Relaxed structures from a DFT study of the etch step *ZrF4 + *O + HF(g) + HF(g) → *ZrF4-F + *O-H + HF(g) (HF splitting its H-F bond over ZrF4 and O, with a second HF as the proton's relay) on fluorinated monoclinic ZrO2(-111), with 18.0 F per nm²

They can include metastable forms, forms that only their symmetry keeps from distorting, and reference structures, such as a clean host or a free molecule. Many lattices were held, and may come from another functional. Learned potentials proposed many of the starting structures, and made any amorphous part.

A slab (50 F, 2 H, 48 O and 36 Zr atoms), relaxed in r2SCAN+rVV10 with the first 48 atoms held:
136
Lattice="11.9703 0 0 -4.9808 11.1149 0 0 0 27.5" pbc="T T F"
F 9.416 1.998 6.005
F 3.769 5.708 6.004
F -1.879 9.416 6
F 6.556 1.361 6.582
F 0.907 5.067 6.582
F 7.224 8.771 6.582
F 2.499 2.951 6.812
F 8.819 6.657 6.812
F 3.168 10.36 6.813
F -0.054 2.424 6.918
F 6.268 6.127 6.92
F 0.618 9.832 6.919
F 1.662 0.015 7.116
F 7.983 3.722 7.116
F 2.332 7.427 7.116
F 10.669 0.321 7.457
F 5.018 4.027 7.456
F -0.633 7.733 7.457
Zr 9.733 2.516 7.792
Zr 4.082 6.221 7.793
Zr -1.568 9.925 7.79
O 4.276 0.652 7.855
O -1.375 4.358 7.854
O 4.945 8.062 7.856
Zr 6.382 0.217 8.083
Zr 0.73 3.923 8.081
Zr 7.05 7.628 8.082
Zr 3.832 2.529 8.253
Zr -1.818 6.235 8.253
Zr 4.502 9.94 8.254
F 8.421 0.907 8.529
F 2.77 4.612 8.528
F -2.88 8.319 8.529
Zr 0.496 0.382 8.725
Zr 6.815 4.087 8.724
Zr 1.165 7.793 8.724
F 1.828 2.098 8.913
F 8.149 5.802 8.914
F 2.499 9.507 8.915
O 5.924 2.207 8.965
O 0.273 5.912 8.964
O 6.593 9.617 8.966
O -0.662 2.122 9.224
O 5.658 5.827 9.225
O 0.008 9.533 9.225
O 8.57 3.279 9.473
O 2.92 6.984 9.473
O -2.73 10.69 9.473
O 3.853 2.96 10.195
O -1.799 6.68 10.195
O 4.521 10.375 10.22
O 6.667 0.241 10.54
O 1.005 3.943 10.498
O 7.32 7.663 10.527
O 0.223 0.288 10.845
O 6.545 3.987 10.839
O 0.896 7.705 10.84
Zr 5.558 2.017 11.13
Zr -0.094 5.725 11.116
Zr 6.213 9.443 11.164
O 4.25 0.462 11.31
Zr -0.287 2.363 11.32
O -1.403 4.166 11.271
Zr 6.041 6.07 11.339
O 4.922 7.871 11.335
Zr 0.394 9.775 11.348
Zr 8.607 3.544 11.528
Zr 2.953 7.24 11.545
Zr -2.691 10.949 11.547
O 9.723 1.738 11.569
O 4.072 5.439 11.558
O -1.575 9.148 11.575
Zr 2.769 3.885 11.736
Zr 8.439 0.166 11.801
Zr -2.88 7.584 11.75
O 1.773 1.914 12.031
O 8.091 5.613 12.029
O 2.462 9.308 12.057
O 7.331 1.953 12.396
O 1.659 5.658 12.352
O -3.971 9.373 12.387
O 4.471 2.938 12.67
O -1.174 6.623 12.675
O 5.137 10.342 12.756
O -0.25 2.672 13.388
O 6.067 6.307 13.415
O 0.438 10.056 13.409
O 9.033 3.831 13.614
O 2.654 0.097 13.666
O 3.3 7.421 13.657
O 2.402 3.714 13.891
F 6.501 3.801 13.947
O -3.24 7.375 13.901
F 0.16 0.153 13.96
F 0.833 7.516 13.959
O 3.065 11.091 13.975
Zr 1.517 1.836 14.132
Zr 7.831 5.517 14.16
Zr 2.184 9.21 14.157
F 5.523 1.31 14.349
F -0.08 5.002 14.366
F 6.272 8.666 14.366
Zr 4.477 3.385 14.621
Zr -1.159 7.074 14.621
Zr 7.572 1.978 14.754
Zr 1.965 5.711 14.775
Zr -3.666 9.387 14.788
Zr 5.196 10.792 14.756
O 9.693 1.597 14.933
Zr -1.417 3.417 15.008
O 4.047 5.26 15.045
O -1.558 8.961 14.95
Zr 4.925 7.093 15.099
Zr -0.728 10.812 15.119
F 4.025 9.173 15.324
F 3.276 1.898 15.43
F -2.307 5.545 15.447
F 0.327 2.21 15.738
F 6.676 5.899 15.771
F 1.022 9.602 15.77
F 8.318 3.534 15.88
F 2.714 7.199 15.975
F 6.736 10.291 16.024
F -2.798 10.836 16.001
F 5.772 3.014 16.076
F 0.163 6.669 16.076
F 7.304 0.946 16.307
F 1.753 4.553 16.277
F 8.237 8.181 16.27
F 4.609 0.244 16.89
F 5.245 7.605 16.89
F 4.546 10.966 16.928
F -1.298 3.627 16.971
H 9.528 0.683 17.469
H 10.042 2.606 17.818
F 9.602 1.847 18.241

A slab (50 F, 2 H, 48 O and 36 Zr atoms), relaxed in r2SCAN+rVV10 with the first 48 atoms held:
136
Lattice="11.9703 0 0 -4.9808 11.1149 0 0 0 27.5" pbc="T T F"
F 9.416 1.998 6.005
F 3.769 5.708 6.004
F -1.879 9.416 6
F 6.556 1.361 6.582
F 0.907 5.067 6.582
F 7.224 8.771 6.582
F 2.499 2.951 6.812
F 8.819 6.657 6.812
F 3.168 10.36 6.813
F -0.054 2.424 6.918
F 6.268 6.127 6.92
F 0.618 9.832 6.919
F 1.662 0.015 7.116
F 7.983 3.722 7.116
F 2.332 7.427 7.116
F 10.669 0.321 7.457
F 5.018 4.027 7.456
F -0.633 7.733 7.457
Zr 9.733 2.516 7.792
Zr 4.082 6.221 7.793
Zr -1.568 9.925 7.79
O 4.276 0.652 7.855
O -1.375 4.358 7.854
O 4.945 8.062 7.856
Zr 6.382 0.217 8.083
Zr 0.73 3.923 8.081
Zr 7.05 7.628 8.082
Zr 3.832 2.529 8.253
Zr -1.818 6.235 8.253
Zr 4.502 9.94 8.254
F 8.421 0.907 8.529
F 2.77 4.612 8.528
F -2.88 8.319 8.529
Zr 0.496 0.382 8.725
Zr 6.815 4.087 8.724
Zr 1.165 7.793 8.724
F 1.828 2.098 8.913
F 8.149 5.802 8.914
F 2.499 9.507 8.915
O 5.924 2.207 8.965
O 0.273 5.912 8.964
O 6.593 9.617 8.966
O -0.662 2.122 9.224
O 5.658 5.827 9.225
O 0.008 9.533 9.225
O 8.57 3.279 9.473
O 2.92 6.984 9.473
O -2.73 10.69 9.473
O 3.856 2.966 10.188
O -1.806 6.676 10.193
O 4.521 10.376 10.225
O 6.671 0.239 10.541
O 0.993 3.936 10.481
O 7.322 7.652 10.546
O 0.225 0.292 10.844
O 6.549 3.992 10.839
O 0.901 7.719 10.839
Zr 5.562 2.012 11.125
Zr -0.096 5.726 11.105
Zr 6.202 9.452 11.189
O 4.246 0.465 11.294
Zr -0.285 2.361 11.314
O -1.399 4.166 11.313
Zr 6.049 6.067 11.346
O 4.923 7.866 11.342
Zr 0.398 9.786 11.34
Zr 8.605 3.534 11.532
Zr 2.955 7.237 11.542
Zr -2.692 10.949 11.543
O 9.727 1.738 11.561
O 4.084 5.435 11.566
O -1.569 9.153 11.582
Zr 2.768 3.888 11.719
Zr 8.463 0.173 11.825
Zr -2.883 7.592 11.757
O 1.766 1.922 12.025
O 8.117 5.586 12.067
O 2.48 9.32 12.069
O 1.655 5.655 12.31
O 7.322 1.957 12.386
O -3.963 9.385 12.386
O 4.454 2.925 12.657
O -1.168 6.64 12.658
O 5.148 10.345 12.776
O -0.28 2.612 13.408
O 6.104 6.349 13.417
O 0.474 10.126 13.397
O 3.26 7.349 13.639
O 2.658 0.108 13.671
O 9.012 3.696 13.658
O 2.398 3.728 13.876
F 6.468 3.843 13.899
O -3.228 7.385 13.905
F 0.836 7.577 13.914
O 8.123 0.067 14.027
F 0.172 0.151 14.014
Zr 1.528 1.838 14.123
Zr 2.196 9.243 14.133
Zr 7.849 5.496 14.185
F 5.544 1.35 14.345
F -0.029 5.039 14.281
F 6.331 8.712 14.416
Zr 4.458 3.397 14.598
Zr -1.136 7.115 14.588
Zr 7.547 2.064 14.778
Zr 1.988 5.754 14.761
Zr -3.618 9.401 14.812
O -1.508 8.996 14.907
Zr 5.24 10.745 14.876
Zr -1.318 3.513 15.008
O 4.065 5.265 15.046
Zr 4.949 7.081 15.076
F 4.067 9.069 15.1
Zr -0.696 10.851 15.123
O 9.733 1.658 15.388
F 3.284 1.905 15.425
F -2.27 5.559 15.367
F 0.4 2.267 15.746
F 6.691 5.939 15.776
F 1.052 9.638 15.754
F 8.203 3.695 15.868
F 5.775 3.043 16.045
F 0.204 6.673 16.022
F 2.732 7.23 15.974
F -2.711 10.828 16.032
F 6.844 10.313 16.096
F 7.316 1.044 16.342
F 1.804 4.592 16.264
F -3.619 8.184 16.289
H 9.67 1.674 16.426
F 4.465 10.657 16.71
F 5.271 7.678 16.843
F 4.677 0.299 16.88
F -1.139 3.88 16.85
H 9.434 0.662 17.796
F 9.594 1.604 17.884

A slab (50 F, 2 H, 48 O and 36 Zr atoms), relaxed in r2SCAN+rVV10 with the first 48 atoms held:
136
Lattice="11.9703 0 0 -4.9808 11.1149 0 0 0 27.5" pbc="T T F"
F 9.416 1.998 6.005
F 3.769 5.708 6.004
F -1.879 9.416 6
F 6.556 1.361 6.582
F 0.907 5.067 6.582
F 7.224 8.771 6.582
F 2.499 2.951 6.812
F 8.819 6.657 6.812
F 3.168 10.36 6.813
F -0.054 2.424 6.918
F 6.268 6.127 6.92
F 0.618 9.832 6.919
F 1.662 0.015 7.116
F 7.983 3.722 7.116
F 2.332 7.427 7.116
F 10.669 0.321 7.457
F 5.018 4.027 7.456
F -0.633 7.733 7.457
Zr 9.733 2.516 7.792
Zr 4.082 6.221 7.793
Zr -1.568 9.925 7.79
O 4.276 0.652 7.855
O -1.375 4.358 7.854
O 4.945 8.062 7.856
Zr 6.382 0.217 8.083
Zr 0.73 3.923 8.081
Zr 7.05 7.628 8.082
Zr 3.832 2.529 8.253
Zr -1.818 6.235 8.253
Zr 4.502 9.94 8.254
F 8.421 0.907 8.529
F 2.77 4.612 8.528
F -2.88 8.319 8.529
Zr 0.496 0.382 8.725
Zr 6.815 4.087 8.724
Zr 1.165 7.793 8.724
F 1.828 2.098 8.913
F 8.149 5.802 8.914
F 2.499 9.507 8.915
O 5.924 2.207 8.965
O 0.273 5.912 8.964
O 6.593 9.617 8.966
O -0.662 2.122 9.224
O 5.658 5.827 9.225
O 0.008 9.533 9.225
O 8.57 3.279 9.473
O 2.92 6.984 9.473
O -2.73 10.69 9.473
O 3.853 2.959 10.195
O -1.8 6.679 10.195
O 4.52 10.374 10.22
O 6.667 0.24 10.54
O 1.004 3.943 10.498
O 7.32 7.663 10.527
O 0.223 0.288 10.845
O 6.544 3.987 10.839
O 0.896 7.704 10.84
Zr 5.558 2.016 11.129
Zr -0.095 5.725 11.117
Zr 6.212 9.443 11.165
O 4.251 0.462 11.311
Zr -0.289 2.362 11.321
O -1.403 4.166 11.272
Zr 6.04 6.07 11.339
O 4.921 7.871 11.336
Zr 0.392 9.774 11.348
Zr 8.606 3.544 11.529
Zr 2.952 7.239 11.545
Zr -2.692 10.949 11.546
O 9.723 1.738 11.57
O 4.071 5.439 11.558
O -1.576 9.148 11.574
Zr 2.767 3.885 11.736
Zr -2.88 7.584 11.75
Zr 8.438 0.167 11.802
O 1.773 1.913 12.032
O 8.089 5.614 12.029
O 2.461 9.307 12.057
O 7.33 1.953 12.395
O 1.658 5.658 12.351
O -3.972 9.373 12.388
O 4.47 2.938 12.669
O -1.174 6.624 12.675
O 5.136 10.341 12.757
O -0.25 2.672 13.389
O 6.065 6.306 13.416
O 0.435 10.051 13.409
O 9.034 3.835 13.614
O 2.654 0.096 13.667
O 3.299 7.419 13.658
O 2.402 3.713 13.891
F 6.501 3.801 13.944
O -3.241 7.375 13.9
F 0.159 0.153 13.958
F 0.832 7.513 13.962
O 3.061 11.09 13.974
Zr 1.516 1.835 14.134
Zr 7.83 5.517 14.16
Zr 2.183 9.208 14.157
F 5.52 1.306 14.343
F -0.083 5.001 14.366
F 6.269 8.665 14.367
Zr 4.478 3.384 14.617
Zr -1.161 7.072 14.622
Zr 7.565 1.974 14.76
Zr 1.962 5.708 14.779
Zr -3.667 9.387 14.788
Zr 5.194 10.791 14.757
O 9.69 1.595 14.932
Zr -1.419 3.415 15.007
O 4.046 5.257 15.048
O -1.559 8.959 14.955
Zr 4.922 7.091 15.1
Zr -0.729 10.81 15.118
F 4.022 9.173 15.326
F 3.277 1.899 15.43
F -2.31 5.546 15.45
F 0.324 2.204 15.739
F 6.674 5.896 15.772
F 1.022 9.601 15.77
F 8.321 3.528 15.881
F 2.716 7.194 15.979
F 6.738 10.292 16.022
F -2.799 10.837 16
F 5.782 3 16.067
F 0.163 6.665 16.077
F 7.305 0.935 16.309
F 1.749 4.546 16.277
F 8.233 8.18 16.27
F 4.608 0.247 16.887
F 5.244 7.606 16.89
F 4.553 10.964 16.93
F -1.293 3.632 16.969
H 9.562 0.678 17.479
H 10.087 2.598 17.825
F 9.666 1.833 18.256

A slab (50 F, 2 H, 48 O and 36 Zr atoms), relaxed in r2SCAN+rVV10 with the first 48 atoms held:
136
Lattice="11.9703 0 0 -4.9808 11.1149 0 0 0 27.5" pbc="T T F"
F 9.416 1.998 6.005
F 3.769 5.708 6.004
F -1.879 9.416 6
F 6.556 1.361 6.582
F 0.907 5.067 6.582
F 7.224 8.771 6.582
F 2.499 2.951 6.812
F 8.819 6.657 6.812
F 3.168 10.36 6.813
F -0.054 2.424 6.918
F 6.268 6.127 6.92
F 0.618 9.832 6.919
F 1.662 0.015 7.116
F 7.983 3.722 7.116
F 2.332 7.427 7.116
F 10.669 0.321 7.457
F 5.018 4.027 7.456
F -0.633 7.733 7.457
Zr 9.733 2.516 7.792
Zr 4.082 6.221 7.793
Zr -1.568 9.925 7.79
O 4.276 0.652 7.855
O -1.375 4.358 7.854
O 4.945 8.062 7.856
Zr 6.382 0.217 8.083
Zr 0.73 3.923 8.081
Zr 7.05 7.628 8.082
Zr 3.832 2.529 8.253
Zr -1.818 6.235 8.253
Zr 4.502 9.94 8.254
F 8.421 0.907 8.529
F 2.77 4.612 8.528
F -2.88 8.319 8.529
Zr 0.496 0.382 8.725
Zr 6.815 4.087 8.724
Zr 1.165 7.793 8.724
F 1.828 2.098 8.913
F 8.149 5.802 8.914
F 2.499 9.507 8.915
O 5.924 2.207 8.965
O 0.273 5.912 8.964
O 6.593 9.617 8.966
O -0.662 2.122 9.224
O 5.658 5.827 9.225
O 0.008 9.533 9.225
O 8.57 3.279 9.473
O 2.92 6.984 9.473
O -2.73 10.69 9.473
O 3.851 2.959 10.202
O -1.796 6.677 10.194
O 4.522 10.374 10.216
O 6.667 0.249 10.544
O 1.007 3.944 10.516
O 7.321 7.656 10.519
O 0.22 0.289 10.845
O 6.551 3.991 10.842
O 0.894 7.7 10.842
Zr 5.542 2.031 11.148
Zr -0.086 5.723 11.122
Zr 6.222 9.436 11.157
O 4.246 0.464 11.31
Zr -0.28 2.365 11.336
O -1.405 4.169 11.291
Zr 6.036 6.069 11.328
O 4.923 7.87 11.325
Zr 0.391 9.784 11.344
Zr 8.616 3.547 11.525
O 4.066 5.442 11.536
Zr 2.953 7.235 11.542
Zr -2.695 10.949 11.547
O 9.718 1.736 11.57
O -1.568 9.15 11.578
Zr -2.875 7.59 11.742
Zr 8.445 0.156 11.78
Zr 2.79 3.878 11.766
O 1.785 1.902 12.03
O 8.098 5.616 12.028
O 2.449 9.313 12.043
O 7.326 1.96 12.404
O 1.664 5.654 12.373
O -3.972 9.371 12.366
O 4.503 2.959 12.698
O -1.186 6.62 12.672
O 5.138 10.319 12.749
O -0.241 2.674 13.388
O 6.046 6.274 13.402
O 0.448 10.113 13.413
O 3.303 7.445 13.636
O 2.64 0.073 13.682
O 8.944 3.777 13.65
O 2.392 3.693 13.912
O -3.25 7.395 13.892
F 0.812 7.538 13.936
F 0.168 0.117 13.963
O 3.078 11.08 13.967
Zr 1.494 1.831 14.128
Zr 7.813 5.531 14.136
Zr 2.183 9.2 14.138
F 6.488 3.773 14.208
F -0.115 4.998 14.351
F 6.281 8.651 14.383
F 5.538 1.388 14.461
Zr 7.711 1.99 14.622
Zr -1.177 7.061 14.618
Zr 4.428 3.38 14.726
Zr 5.208 10.755 14.746
Zr 1.932 5.713 14.774
Zr -3.645 9.389 14.8
O 9.762 1.555 14.861
O -1.525 8.963 14.923
O 4.006 5.295 15.009
Zr -1.401 3.412 15.122
Zr 4.905 7.09 15.102
Zr -0.714 10.826 15.113
F 4.007 9.161 15.328
F 3.234 1.83 15.445
F -2.365 5.556 15.421
F 0.316 2.158 15.752
F 6.691 5.966 15.763
F 1.05 9.613 15.766
F 2.667 7.233 15.943
F 8.48 3.395 15.973
F 6.72 10.291 16.047
F 0.17 6.66 16.054
F -2.749 10.778 16.05
F 7.247 1.118 16.263
F 1.77 4.543 16.269
F 8.282 8.19 16.285
F 5.363 3.198 16.39
F 4.713 0.193 16.922
F -1.04 3.92 16.901
F 5.171 7.574 16.911
F 4.456 11.004 16.943
H 3.596 10.856 17.383
H 1.595 10.939 17.696
F 2.331 10.521 18.112

A slab (50 F, 2 H, 48 O and 36 Zr atoms), relaxed in r2SCAN+rVV10 with the first 48 atoms held:
136
Lattice="11.9703 0 0 -4.9808 11.1149 0 0 0 27.5" pbc="T T F"
F 9.416 1.998 6.005
F 3.769 5.708 6.004
F -1.879 9.416 6
F 6.556 1.361 6.582
F 0.907 5.067 6.582
F 7.224 8.771 6.582
F 2.499 2.951 6.812
F 8.819 6.657 6.812
F 3.168 10.36 6.813
F -0.054 2.424 6.918
F 6.268 6.127 6.92
F 0.618 9.832 6.919
F 1.662 0.015 7.116
F 7.983 3.722 7.116
F 2.332 7.427 7.116
F 10.669 0.321 7.457
F 5.018 4.027 7.456
F -0.633 7.733 7.457
Zr 9.733 2.516 7.792
Zr 4.082 6.221 7.793
Zr -1.568 9.925 7.79
O 4.276 0.652 7.855
O -1.375 4.358 7.854
O 4.945 8.062 7.856
Zr 6.382 0.217 8.083
Zr 0.73 3.923 8.081
Zr 7.05 7.628 8.082
Zr 3.832 2.529 8.253
Zr -1.818 6.235 8.253
Zr 4.502 9.94 8.254
F 8.421 0.907 8.529
F 2.77 4.612 8.528
F -2.88 8.319 8.529
Zr 0.496 0.382 8.725
Zr 6.815 4.087 8.724
Zr 1.165 7.793 8.724
F 1.828 2.098 8.913
F 8.149 5.802 8.914
F 2.499 9.507 8.915
O 5.924 2.207 8.965
O 0.273 5.912 8.964
O 6.593 9.617 8.966
O -0.662 2.122 9.224
O 5.658 5.827 9.225
O 0.008 9.533 9.225
O 8.57 3.279 9.473
O 2.92 6.984 9.473
O -2.73 10.69 9.473
O 3.851 2.959 10.202
O -1.795 6.676 10.193
O 4.521 10.372 10.217
O 6.669 0.249 10.547
O 1.005 3.947 10.517
O 7.323 7.656 10.519
O 0.22 0.29 10.845
O 6.55 3.988 10.841
O 0.895 7.703 10.843
Zr 5.538 2.031 11.149
Zr -0.086 5.725 11.124
Zr 6.224 9.437 11.158
O 4.247 0.465 11.308
Zr -0.282 2.366 11.337
O -1.408 4.169 11.293
Zr 6.035 6.068 11.325
O 4.925 7.871 11.325
Zr 0.396 9.783 11.353
Zr 8.616 3.545 11.519
O 4.065 5.444 11.535
Zr 2.952 7.242 11.544
Zr -2.693 10.952 11.547
O 9.715 1.734 11.572
O -1.566 9.151 11.58
Zr -2.87 7.59 11.739
Zr 8.444 0.146 11.782
Zr 2.789 3.882 11.765
O 1.781 1.908 12.027
O 8.098 5.61 12.026
O 2.455 9.312 12.054
O 7.323 1.959 12.409
O 1.662 5.661 12.374
O -3.969 9.371 12.368
O 4.501 2.961 12.701
O -1.185 6.619 12.671
O 5.139 10.321 12.748
O -0.245 2.681 13.388
O 6.038 6.261 13.398
O 0.462 10.121 13.414
O 3.304 7.446 13.636
O 2.641 0.083 13.671
O 8.926 3.758 13.658
F 0.166 0.13 13.944
O 2.39 3.704 13.907
O -3.251 7.387 13.88
F 0.804 7.545 13.938
O 3.081 11.085 13.976
Zr 1.496 1.835 14.123
Zr 7.807 5.531 14.129
F 6.482 3.775 14.212
Zr 2.177 9.203 14.167
F -0.118 5.002 14.354
F 6.283 8.638 14.359
F 5.544 1.4 14.474
Zr 7.71 1.993 14.596
Zr -1.186 7.066 14.621
Zr 4.422 3.395 14.728
Zr 5.224 10.763 14.745
Zr 1.926 5.726 14.767
Zr -3.64 9.385 14.777
O 9.755 1.56 14.862
O -1.524 8.969 14.907
O 3.995 5.308 15.027
Zr -1.401 3.414 15.118
Zr 4.906 7.099 15.095
Zr -0.719 10.839 15.128
F 4.028 9.174 15.329
F 3.222 1.852 15.437
F -2.369 5.539 15.413
F 0.308 2.154 15.747
F 6.693 5.974 15.758
F 1.04 9.645 15.781
F 2.627 7.28 15.919
F 8.459 3.369 15.984
F 6.759 10.254 16.014
F -2.77 10.789 16.024
F 0.15 6.665 16.061
F 7.233 1.105 16.283
F 1.754 4.558 16.264
F -3.661 8.169 16.259
F 5.357 3.206 16.395
F 4.608 0.235 16.916
F -1.064 3.889 16.911
F 5.147 7.552 16.914
F 4.634 10.985 16.948
H 9.073 0.354 17.631
H 7.573 1.229 17.789
F 8.217 1.037 18.475

A slab (50 F, 2 H, 48 O and 36 Zr atoms), relaxed in r2SCAN+rVV10 with the first 48 atoms held:
136
Lattice="11.9703 0 0 -4.9808 11.1149 0 0 0 27.5" pbc="T T F"
F 9.416 1.998 6.005
F 3.769 5.708 6.004
F -1.879 9.416 6
F 6.556 1.361 6.582
F 0.907 5.067 6.582
F 7.224 8.771 6.582
F 2.499 2.951 6.812
F 8.819 6.657 6.812
F 3.168 10.36 6.813
F -0.054 2.424 6.918
F 6.268 6.127 6.92
F 0.618 9.832 6.919
F 1.662 0.015 7.116
F 7.983 3.722 7.116
F 2.332 7.427 7.116
F 10.669 0.321 7.457
F 5.018 4.027 7.456
F -0.633 7.733 7.457
Zr 9.733 2.516 7.792
Zr 4.082 6.221 7.793
Zr -1.568 9.925 7.79
O 4.276 0.652 7.855
O -1.375 4.358 7.854
O 4.945 8.062 7.856
Zr 6.382 0.217 8.083
Zr 0.73 3.923 8.081
Zr 7.05 7.628 8.082
Zr 3.832 2.529 8.253
Zr -1.818 6.235 8.253
Zr 4.502 9.94 8.254
F 8.421 0.907 8.529
F 2.77 4.612 8.528
F -2.88 8.319 8.529
Zr 0.496 0.382 8.725
Zr 6.815 4.087 8.724
Zr 1.165 7.793 8.724
F 1.828 2.098 8.913
F 8.149 5.802 8.914
F 2.499 9.507 8.915
O 5.924 2.207 8.965
O 0.273 5.912 8.964
O 6.593 9.617 8.966
O -0.662 2.122 9.224
O 5.658 5.827 9.225
O 0.008 9.533 9.225
O 8.57 3.279 9.473
O 2.92 6.984 9.473
O -2.73 10.69 9.473
O 3.853 2.959 10.195
O -1.8 6.68 10.195
O 4.521 10.375 10.219
O 6.666 0.241 10.54
O 1.004 3.943 10.498
O 7.319 7.663 10.526
O 0.223 0.288 10.844
O 6.545 3.987 10.839
O 0.895 7.704 10.84
Zr 5.559 2.016 11.129
Zr -0.095 5.724 11.117
Zr 6.212 9.443 11.163
O 4.25 0.462 11.312
Zr -0.287 2.362 11.321
O -1.403 4.166 11.272
Zr 6.039 6.07 11.338
O 4.921 7.871 11.334
Zr 0.393 9.775 11.348
Zr 8.607 3.544 11.529
Zr 2.952 7.239 11.545
Zr -2.692 10.949 11.547
O 9.723 1.738 11.57
O 4.071 5.439 11.557
O -1.576 9.148 11.573
Zr 2.768 3.885 11.736
Zr -2.88 7.585 11.749
Zr 8.439 0.167 11.802
O 1.774 1.912 12.033
O 8.089 5.615 12.027
O 2.461 9.307 12.055
O 7.331 1.953 12.395
O 1.658 5.657 12.352
O -3.972 9.373 12.386
O 4.472 2.94 12.669
O -1.175 6.623 12.676
O 5.135 10.339 12.756
O -0.249 2.674 13.388
O 6.064 6.309 13.414
O 0.435 10.051 13.408
O 9.032 3.837 13.615
O 2.652 0.093 13.67
O 3.298 7.42 13.658
O 2.402 3.712 13.891
F 6.504 3.8 13.948
O -3.241 7.377 13.9
F 0.159 0.153 13.953
F 0.832 7.511 13.963
O 3.061 11.089 13.973
Zr 1.516 1.835 14.134
Zr 7.829 5.521 14.156
Zr 2.182 9.208 14.155
F 5.52 1.305 14.343
F -0.084 5.001 14.367
F 6.27 8.666 14.37
Zr 4.479 3.382 14.618
Zr -1.161 7.07 14.624
Zr 7.567 1.972 14.762
Zr 1.962 5.705 14.779
Zr -3.664 9.389 14.787
Zr 5.196 10.787 14.756
O 9.693 1.592 14.926
Zr -1.421 3.414 15.007
O 4.047 5.255 15.046
O -1.557 8.958 14.954
Zr 4.921 7.09 15.1
Zr -0.727 10.809 15.12
F 4.02 9.172 15.327
F 3.276 1.898 15.43
F -2.314 5.546 15.45
F 0.321 2.197 15.738
F 6.674 5.895 15.77
F 1.021 9.596 15.769
F 8.333 3.515 15.889
F 2.72 7.189 15.98
F 6.744 10.298 16.021
F -2.791 10.833 16.007
F 5.785 3 16.068
F 0.164 6.664 16.078
F 7.308 0.931 16.309
F 1.75 4.544 16.277
F 8.236 8.184 16.27
F 4.621 0.252 16.886
F 5.247 7.606 16.889
F 4.559 10.963 16.929
F -1.277 3.645 16.966
H 9.618 0.666 17.486
H 10.165 2.587 17.832
F 9.782 1.808 18.273

A slab (49 F, 1 H, 48 O and 36 Zr atoms), relaxed in r2SCAN+rVV10 with the first 48 atoms held:
134
Lattice="11.9703 0 0 -4.9808 11.1149 0 0 0 27.5" pbc="T T F"
F 9.416 1.998 6.005
F 3.769 5.708 6.004
F -1.879 9.416 6
F 6.556 1.361 6.582
F 0.907 5.067 6.582
F 7.224 8.771 6.582
F 2.499 2.95 6.812
F 8.82 6.657 6.812
F 3.168 10.36 6.813
F -0.054 2.424 6.918
F 6.268 6.127 6.92
F 0.618 9.832 6.919
F 1.662 0.015 7.116
F 7.983 3.722 7.116
F 2.332 7.427 7.116
F 10.669 0.321 7.457
F 5.018 4.027 7.456
F -0.633 7.733 7.457
Zr 9.733 2.516 7.792
Zr 4.082 6.22 7.792
Zr -1.568 9.925 7.79
O 4.276 0.652 7.855
O -1.375 4.358 7.854
O 4.945 8.062 7.856
Zr 6.382 0.217 8.083
Zr 0.73 3.923 8.081
Zr 7.05 7.628 8.082
Zr 3.832 2.529 8.253
Zr -1.818 6.235 8.253
Zr 4.502 9.94 8.254
F 8.421 0.907 8.529
F 2.77 4.612 8.528
F -2.88 8.319 8.529
Zr 0.496 0.382 8.725
Zr 6.815 4.087 8.724
Zr 1.165 7.793 8.724
F 1.828 2.098 8.913
F 8.149 5.802 8.914
F 2.499 9.507 8.915
O 5.924 2.207 8.965
O 0.273 5.912 8.964
O 6.593 9.616 8.966
O -0.662 2.122 9.224
O 5.658 5.827 9.225
O 0.008 9.532 9.225
O 8.57 3.279 9.473
O 2.92 6.984 9.473
O -2.73 10.69 9.473
O 3.834 2.977 10.208
O -1.801 6.63 10.226
O 4.529 10.341 10.192
O 6.619 0.255 10.491
O 7.365 7.623 10.542
O 1.01 3.964 10.566
O 0.229 0.282 10.842
O 6.54 4.012 10.823
O 0.884 7.683 10.847
Zr 5.52 2.045 11.146
Zr 6.255 9.403 11.109
Zr -0.088 5.735 11.181
O 4.219 0.474 11.343
Zr -0.286 2.366 11.334
Zr 6.042 6.056 11.326
O 4.943 7.867 11.273
Zr 0.383 9.783 11.333
O -1.388 4.153 11.378
O 9.713 1.724 11.517
Zr 8.607 3.525 11.532
O 4.075 5.457 11.55
Zr 2.964 7.255 11.537
O -1.586 9.139 11.534
Zr -2.7 10.938 11.541
Zr 8.4 0.189 11.691
Zr 2.796 3.889 11.813
Zr -2.843 7.564 11.792
O 1.773 1.906 12.048
O 2.446 9.315 11.961
O 8.099 5.547 12.096
O 7.29 2.015 12.313
O 1.707 5.683 12.435
O -3.983 9.366 12.406
O 5.19 10.355 12.648
O 4.495 2.974 12.726
O -1.182 6.597 12.763
H 5.641 10.993 13.218
O -0.349 2.437 13.431
O 6.047 6.297 13.408
O 0.499 10.203 13.352
O 3.5 7.697 13.613
O 2.47 0.006 13.713
O 7.965 0.056 13.712
O 8.928 3.587 13.713
O 8.642 7.34 13.883
O 2.335 3.651 13.968
F 0.902 7.518 14.028
Zr 1.428 1.772 14.129
Zr 2.227 9.325 14.093
Zr 7.797 5.455 14.162
F 6.484 3.747 14.362
F 5.552 1.429 14.507
F -0.1 4.862 14.45
F 6.274 8.753 14.5
O -1.429 8.985 14.475
F -4.881 11.092 14.572
Zr 7.751 1.839 14.652
Zr -3.502 9.31 14.738
Zr 4.382 3.364 14.771
Zr -1.206 7.066 14.76
O 4.001 5.317 14.88
Zr 1.886 5.652 14.871
Zr 4.901 7.137 15.001
Zr -0.649 10.816 15.107
O 9.838 1.227 15.238
Zr 10.52 3.204 15.218
F 3.21 1.74 15.402
F -2.395 5.42 15.358
F 3.731 9.674 15.532
F 0.97 9.521 15.706
F 0.403 2.207 15.844
F 6.676 6.123 15.789
F 2.838 7.203 15.93
F 8.507 3.221 16.062
F 0.233 6.6 16.117
F -2.74 7.853 16.146
F -2.482 10.518 16.109
Zr 5.484 10.546 16.077
F 7.322 0.857 16.226
F 1.907 4.524 16.394
F 5.183 3.257 16.501
F 7.301 9.718 16.514
F 5.231 8.283 16.663
F 4.763 0.237 16.864
F -1.056 3.9 16.93
F 5.284 11.111 17.831
